Relaxed structures from a DFT study of these cases:
- an O vacancy with added H and F near the interface of amorphous Al2O3 on amorphous InGaZnO4
- an O vacancy near the interface of amorphous Al2O3 on amorphous InGaZnO4

They can include metastable forms and reference structures, such as a clean host or a free molecule. Learned potentials proposed many of the starting structures, and made any amorphous part.

A periodic cell (Al52FGa20HIn20O157Zn20, charge +2), relaxed in r2SCAN:
271
Lattice="11 0 0 0 11 0 0 0 25.6374" pbc="T T T"
O 7.571 9.48 0.229
O 0.277 9.917 0.245
Ga 8.305 3.755 0.309
In 2.584 3.955 0.499
O 5.699 7.185 0.649
Zn 6.959 0.255 0.696
Zn 3.545 0.552 0.687
In 9.411 9.095 1.045
Ga 5.699 5.303 1.065
O 8.982 5.331 1.087
In 3.582 7.519 1.081
O 1.399 7.725 1.149
O 5.848 3.235 1.172
In 10.958 6.148 1.177
O 3.846 5.386 1.347
O 9.088 2.668 1.609
Zn 10.992 2.903 1.634
O 3.333 9.834 1.615
O 0.414 0.977 1.744
O 3.08 2.213 1.66
Zn 1.457 9.653 1.845
O 0.932 4.474 2.207
O 5.822 0.297 2.375
O 8.772 10.626 2.447
O 9.633 7.561 2.539
Ga 5.776 2.135 2.57
O 6.4 5.579 2.855
Zn 8.447 5.832 2.927
Ga 10.344 0.33 3.069
O 4.298 7.726 3.09
Ga 2.829 2.052 3.454
Zn 8.842 2.909 3.497
O 0.378 9.756 3.499
In 4.26 9.911 3.498
O 1.022 6.737 3.73
O 7.141 2.131 3.823
O 4.583 2.72 3.891
Zn 4.956 4.735 3.922
Ga 1.324 4.896 3.988
Ga 10.714 8.014 3.977
In 7.349 10.949 4.109
O 2.918 0.406 4.215
Zn 2.847 7.155 4.239
O 9.36 4.576 4.255
In 6.032 7.354 4.265
O 1.653 3.035 4.432
O 10.107 1.504 4.475
O 5.996 9.425 4.519
O 3.194 5.233 4.575
O 7.929 6.937 4.975
Zn 1.579 10.228 5.016
O 2.926 8.864 5.111
O 8.743 10.083 5.445
Ga 5.723 2.478 5.475
O 6.141 4.295 5.508
Zn 0.129 3.007 5.689
O 10.651 8.183 5.79
O 0.845 4.944 5.926
In 8.255 5.036 5.925
O 6.638 0.982 5.964
O 5.074 6.861 6.114
In 9.758 0.571 6.419
In 2.807 4.11 6.391
O 4.152 2.39 6.599
In 8.644 8.261 6.551
Zn 0.263 6.573 6.726
O 0.83 10.817 6.728
In 3.883 8.331 6.884
Zn 2.739 0.983 7.053
O 9.763 2.641 7.056
O 1.529 2.626 7.289
Zn 5.639 5.404 7.312
O 4.156 10.437 7.268
O 9.37 6.336 7.382
O 1.741 7.716 7.589
In 6.35 10.834 7.62
O 7.412 4.425 7.745
O 7.058 8.846 7.79
Ga 0.818 9.326 7.85
O 8.444 0.437 8.098
O 4 4.556 8.095
In 8.055 2.551 8.43
Ga 4.399 2.724 8.556
O 6.062 1.898 8.688
O 10.147 9.092 8.652
In 0.191 3.097 8.819
Zn 8.432 5.569 8.991
O 4.201 8.343 9
O 3.326 1.189 9.1
O 6.011 6.13 9.234
Ga 3.876 10.25 9.16
O 1.966 9.816 9.312
Zn 2.3 7.69 9.531
In 6.315 8.182 9.627
O 10.926 1.218 9.7
O 9.338 3.824 9.652
O 5.689 10.374 9.776
In 9.391 10.884 9.896
Zn 1.658 0.577 10.069
Ga 4.741 5.292 10.245
O 8.359 7.1 10.235
Ga 10.03 7.926 10.157
O 4.457 3.449 10.398
O 1.399 3.915 10.384
O 0.584 7.032 10.414
Zn 6.105 1.189 10.542
O 8.058 1.392 10.589
O 3.273 6.44 10.697
Ga 2.867 3.06 11.279
O 9.786 9.396 11.319
In 8.935 2.91 11.613
H 0.386 3.486 11.569
O 2.236 1.396 11.71
In 1.515 5.684 11.74
O 3.407 9.307 11.851
O 5.47 5.895 11.97
Zn 7.549 6.343 11.961
Ga 4.3 7.498 11.967
O 5.941 8.473 11.971
O 5.244 1.184 12.236
O 10.812 3.258 12.353
O 8.172 4.613 12.44
Zn 4.999 10.298 12.415
O 2.839 4.26 12.656
F 10.274 0.768 12.817
Ga 1.118 1.156 13.103
Ga 9.813 8.931 13.106
O 8.326 7.757 13.232
Ga 2.294 9.013 13.323
Zn 4.476 4.852 13.417
O 3.22 7.218 13.422
O 0.542 8.177 13.399
O 0.411 5.515 13.523
O 7.908 2.097 13.638
Ga 6.019 1.942 13.68
Ga 6.721 8.433 13.804
O 1.571 10.637 13.944
O 5.966 3.749 13.976
Al 0.06 3.899 14.13
Al 7.787 4.059 14.071
O 6.261 10.184 14.087
O 0.965 2.392 14.364
Al 0.58 6.861 14.62
O 9.533 9.934 14.611
In 9.293 1.033 14.91
O 9.424 3.698 14.867
O 7.484 5.56 15.041
O 3.151 9.126 15.069
O 5.746 7.577 15.215
O 4.173 5.636 15.323
Al 3.65 7.417 15.301
O 5.371 1.432 15.376
O 1.972 6.663 15.628
O 10.194 7.175 15.628
Al 2.019 10.336 15.712
Al 6.173 10.89 15.708
O 3.096 3.34 15.821
Al 5.859 5.682 15.856
O 0.682 4.216 15.979
Al 1.439 2.46 16.109
Al 2.481 4.984 16.066
Al 8.617 6.467 16.112
Al 9.861 8.932 16.073
O 7.817 0.26 16.26
O 2.277 0.938 16.305
O 8.199 8.248 16.35
Al 4.623 2.724 16.425
O 0.498 9.598 16.382
O 10.546 1.827 16.494
Al 9.807 3.517 16.703
O 5.769 4.077 16.777
O 5.514 9.702 16.807
Al 6.54 8.211 16.952
O 8.929 5.081 17.198
O 8.081 2.739 17.25
O 3.944 7.586 17.279
O 6.705 6.384 17.356
Al 7.294 4.252 17.652
O 2.737 10.088 17.655
Al 7.894 1.094 17.828
O 2.507 5.165 17.833
O 4.309 1.895 17.933
Al 4.19 9.227 17.87
O 1.551 2.551 18.045
Al 0.989 9.534 18.107
Al 2.648 1.004 18.154
Al 2.741 6.813 18.363
O 10.332 3.469 18.504
O 1.385 7.894 18.562
O 10.201 9.058 18.574
O 6.474 0.481 18.66
Al 10.899 1.745 18.667
Al 1.174 4.263 18.683
O 6.762 8.473 18.724
O 0.903 0.176 18.822
O 9.338 0.764 18.771
O 0.129 5.7 18.9
Al 9.468 5.007 19.239
Al 7.219 6.76 19.166
O 7.481 4.7 19.344
O 8.957 6.795 19.317
Al 10.71 7.394 19.288
Al 5.114 1.467 19.493
O 4.551 9.288 19.64
Al 9.478 10.252 19.681
Al 6.379 9.924 19.824
O 3.344 0.83 19.885
O 3.469 6.69 19.964
O 5.956 6.35 20.344
O 0.468 1.892 20.446
O 1.899 4.206 20.363
O 5.994 2.762 20.459
O 7.992 10.149 20.533
Al 0.987 0.172 20.729
Al 6.153 4.586 20.803
Al 4.853 7.719 20.767
O 2.06 9.721 20.843
O 5.563 0.308 20.895
O 9.781 4.678 20.963
O 0.11 7.443 21.014
Al 3.758 10.415 20.974
Al 2.959 5.441 21.093
O 10.456 10.348 21.093
Al 1.306 2.967 21.503
O 6.213 8.738 21.464
O 4.393 4.542 21.648
Al 6.603 1.623 21.835
Al 0.066 5.757 21.842
Al 1.66 8.15 21.789
O 3.619 8.244 22.01
O 1.837 6.264 22.176
Al 7.591 9.589 22.164
O 8.266 2.32 22.26
O 7.191 4.838 22.306
Al 8.867 4.169 22.405
O 1.01 0.458 22.537
O 2.706 2.432 22.509
O 0.46 3.967 22.652
O 3.867 10.907 22.777
Al 4.152 3.345 22.932
Al 10.612 10.231 22.886
O 6.987 0.081 23.022
O 9.07 9.064 23.007
O 5.613 2.368 23.139
O 9.795 5.92 23.113
Al 2.476 0.836 23.321
O 0.772 8.847 23.284
O 5.029 6.434 23.582
Al 4.151 7.905 23.642
Al 6.584 5.756 23.707
Al 9.289 7.448 23.779
Al 5.349 10.825 23.765
Al 8.71 1.712 23.884
O 10.008 0.526 24.195
O 9.319 3.53 24.209
O 7.584 7.161 24.196
Al 0.103 3.943 24.344
O 5.366 9.116 24.255
O 4.07 3.475 24.695
O 2.835 8.045 24.775
O 2.148 0.532 24.98
Al 5.721 2.636 25.029
Al 1.051 8.394 25.023
O 6.704 4.608 25.097
O 7.508 1.947 25.192
O 1.004 5.154 25.232
O 10.277 7.66 25.242
Al 6.565 8.22 25.204
O 5.2 0.806 25.255
O 0.591 2.583 25.352
Al 0.443 0.75 25.508

A periodic cell (Al52FGa20HIn20O157Zn20, charge +2), relaxed in HSE06:
271
Lattice="11 0 0 0 11 0 0 0 25.6374" pbc="T T T"
O 7.574 9.471 0.228
O 0.257 9.914 0.233
Ga 8.308 3.761 0.298
In 2.597 3.967 0.49
O 5.689 7.2 0.624
Zn 6.924 0.237 0.668
Zn 3.532 0.568 0.674
In 9.405 9.086 1.04
Ga 5.692 5.322 1.052
O 8.996 5.333 1.067
In 10.964 6.144 1.15
In 3.581 7.533 1.06
O 1.398 7.723 1.125
O 5.841 3.239 1.167
O 3.842 5.407 1.31
O 9.084 2.692 1.611
Zn 10.994 2.902 1.609
O 3.33 9.842 1.602
O 0.394 0.97 1.727
O 3.054 2.23 1.652
Zn 1.453 9.662 1.82
O 0.92 4.482 2.205
O 5.823 0.307 2.353
O 9.65 7.556 2.518
O 8.787 10.592 2.472
Ga 5.797 2.134 2.562
O 6.387 5.6 2.842
Zn 8.445 5.825 2.9
Ga 10.351 0.321 3.068
O 4.298 7.739 3.066
Ga 2.839 2.055 3.448
Zn 8.845 2.893 3.505
O 0.394 9.755 3.488
In 4.261 9.919 3.471
O 1.047 6.741 3.722
O 7.146 2.106 3.823
O 4.596 2.709 3.877
Zn 4.974 4.722 3.927
Ga 10.736 8.009 3.944
Ga 1.347 4.902 3.975
In 7.356 10.947 4.106
O 2.92 0.4 4.18
Zn 2.868 7.157 4.231
O 9.311 4.579 4.255
In 6.016 7.372 4.252
O 1.67 3.041 4.429
O 10.122 1.493 4.477
O 5.998 9.435 4.467
O 3.208 5.229 4.57
O 7.896 6.953 4.969
Zn 1.593 10.22 5.01
O 2.947 8.864 5.107
Ga 5.714 2.466 5.474
O 6.14 4.28 5.51
O 8.722 10.108 5.477
Zn 0.14 3.022 5.695
O 10.626 8.179 5.748
O 0.858 4.955 5.905
In 8.224 5.066 5.908
O 6.632 0.98 5.968
O 5.077 6.885 6.108
In 9.767 0.573 6.427
In 2.806 4.103 6.373
In 8.636 8.263 6.515
O 4.151 2.385 6.593
Zn 0.265 6.592 6.699
O 0.837 10.812 6.725
In 3.884 8.344 6.878
Zn 2.746 0.997 7.072
O 9.782 2.622 7.065
O 1.531 2.646 7.298
Zn 5.625 5.417 7.319
O 4.181 10.44 7.259
O 9.366 6.356 7.351
O 1.736 7.745 7.59
In 6.383 10.839 7.621
O 7.426 4.447 7.733
O 7.089 8.857 7.793
Ga 0.836 9.355 7.884
O 8.458 0.461 8.117
O 3.993 4.548 8.052
In 8.063 2.571 8.409
Ga 4.412 2.741 8.55
O 6.081 1.926 8.7
O 10.177 9.126 8.69
In 0.2 3.075 8.832
Zn 8.474 5.583 8.968
O 4.214 8.354 8.983
O 3.348 1.198 9.098
Ga 3.904 10.262 9.135
O 5.994 6.14 9.25
O 2.005 9.831 9.322
Zn 2.312 7.698 9.532
O 9.345 3.815 9.639
In 6.313 8.183 9.603
O 10.965 1.201 9.698
O 5.71 10.374 9.753
In 9.412 10.906 9.911
Zn 1.698 0.579 10.105
O 8.376 7.101 10.231
Ga 10.037 7.95 10.175
Ga 4.754 5.316 10.299
O 4.437 3.482 10.383
O 1.381 3.917 10.399
O 0.588 7.049 10.432
Zn 6.143 1.175 10.543
O 8.092 1.4 10.619
O 3.28 6.468 10.721
Ga 2.863 3.084 11.28
O 9.775 9.411 11.338
In 8.927 2.947 11.609
H 0.378 3.485 11.599
O 2.247 1.423 11.736
In 1.512 5.689 11.733
O 3.41 9.319 11.901
O 5.473 5.916 11.997
Zn 7.563 6.364 11.966
Ga 4.3 7.521 11.998
O 5.94 8.483 11.987
O 5.292 1.187 12.247
O 10.785 3.286 12.369
O 8.151 4.619 12.45
Zn 5 10.312 12.453
O 2.855 4.295 12.637
F 10.318 0.78 12.872
Ga 1.156 1.165 13.147
Ga 9.813 8.937 13.122
O 8.32 7.775 13.243
Zn 4.48 4.864 13.444
O 0.544 8.192 13.425
Ga 2.301 9.014 13.366
O 0.434 5.526 13.526
O 3.237 7.234 13.458
Ga 6.034 1.95 13.703
O 7.92 2.111 13.677
Ga 6.716 8.441 13.819
O 5.971 3.754 13.993
O 1.597 10.646 13.981
Al 0.065 3.917 14.143
Al 7.791 4.067 14.087
O 6.258 10.187 14.117
O 1.014 2.441 14.362
Al 0.588 6.864 14.63
O 9.531 9.936 14.63
In 9.279 1.025 14.929
O 9.432 3.742 14.877
O 7.483 5.563 15.062
O 3.147 9.125 15.109
O 5.758 7.581 15.237
O 4.178 5.642 15.348
Al 3.649 7.418 15.328
O 5.371 1.439 15.391
O 1.972 6.662 15.645
O 10.192 7.174 15.626
Al 2.021 10.337 15.75
Al 6.168 10.897 15.732
O 3.102 3.35 15.848
Al 5.862 5.686 15.876
O 0.686 4.226 15.998
Al 1.44 2.475 16.119
Al 2.481 4.989 16.089
Al 8.618 6.468 16.125
Al 9.867 8.925 16.076
O 7.81 0.272 16.276
O 2.267 0.947 16.324
Al 4.627 2.73 16.445
O 8.21 8.245 16.375
O 0.494 9.596 16.403
O 10.54 1.841 16.465
Al 9.811 3.527 16.706
O 5.774 4.08 16.794
O 5.517 9.702 16.824
Al 6.544 8.21 16.963
O 8.934 5.088 17.215
O 8.087 2.75 17.26
O 3.941 7.588 17.295
O 6.708 6.383 17.371
Al 7.301 4.263 17.66
O 2.732 10.093 17.665
Al 7.895 1.108 17.839
O 4.305 1.897 17.946
O 2.501 5.173 17.852
Al 4.187 9.229 17.875
O 1.544 2.556 18.055
Al 0.984 9.536 18.127
Al 2.644 1.012 18.166
Al 2.737 6.82 18.377
O 10.335 3.475 18.507
O 1.383 7.897 18.58
O 10.206 9.061 18.595
O 6.476 0.493 18.669
Al 10.904 1.756 18.684
Al 1.167 4.27 18.69
O 6.751 8.468 18.735
O 0.901 0.183 18.832
O 9.345 0.774 18.769
O 0.125 5.705 18.915
Al 9.465 5.015 19.243
Al 7.218 6.759 19.176
O 8.955 6.799 19.325
Al 10.705 7.398 19.302
O 7.478 4.706 19.352
Al 5.111 1.466 19.502
O 4.548 9.295 19.642
Al 9.482 10.264 19.683
Al 6.375 9.928 19.827
O 3.344 0.826 19.89
O 3.477 6.693 19.97
O 1.899 4.213 20.367
O 5.958 6.353 20.356
O 0.473 1.898 20.453
O 5.987 2.767 20.463
O 7.993 10.155 20.524
Al 0.984 0.177 20.735
Al 6.151 4.59 20.811
Al 4.858 7.726 20.767
O 2.05 9.724 20.843
O 5.564 0.313 20.9
O 9.777 4.68 20.965
O 0.104 7.446 21.024
Al 3.749 10.407 20.975
Al 2.96 5.448 21.097
O 10.449 10.364 21.097
Al 1.309 2.976 21.504
O 6.214 8.753 21.457
O 4.388 4.543 21.655
Al 6.603 1.634 21.83
Al 0.065 5.758 21.839
Al 1.653 8.155 21.788
O 3.619 8.264 22
O 1.836 6.274 22.169
Al 7.592 9.601 22.156
O 8.259 2.332 22.256
O 7.185 4.841 22.313
Al 8.863 4.181 22.407
O 1.003 0.46 22.536
O 2.699 2.435 22.515
O 0.463 3.977 22.647
O 3.859 10.916 22.77
Al 4.151 3.339 22.928
Al 10.605 10.235 22.884
O 6.995 0.094 23.014
O 9.065 9.068 22.997
O 5.606 2.358 23.138
O 9.791 5.923 23.106
Al 2.467 0.837 23.317
O 0.765 8.852 23.279
O 5.038 6.467 23.565
Al 4.154 7.932 23.632
Al 6.58 5.767 23.706
Al 5.35 10.85 23.74
Al 9.29 7.453 23.767
Al 8.7 1.717 23.873
O 9.994 0.528 24.18
O 9.316 3.535 24.199
O 7.587 7.168 24.185
O 5.373 9.14 24.238
Al 0.101 3.932 24.334
O 4.073 3.478 24.688
O 2.837 8.062 24.763
O 2.133 0.529 24.972
Al 5.721 2.641 25.028
Al 1.046 8.4 25.014
O 6.699 4.625 25.101
O 5.195 0.812 25.24
O 7.504 1.96 25.183
O 1.009 5.126 25.232
O 10.277 7.661 25.23
Al 6.562 8.227 25.182
O 0.57 2.569 25.334
Al 0.427 0.746 25.494
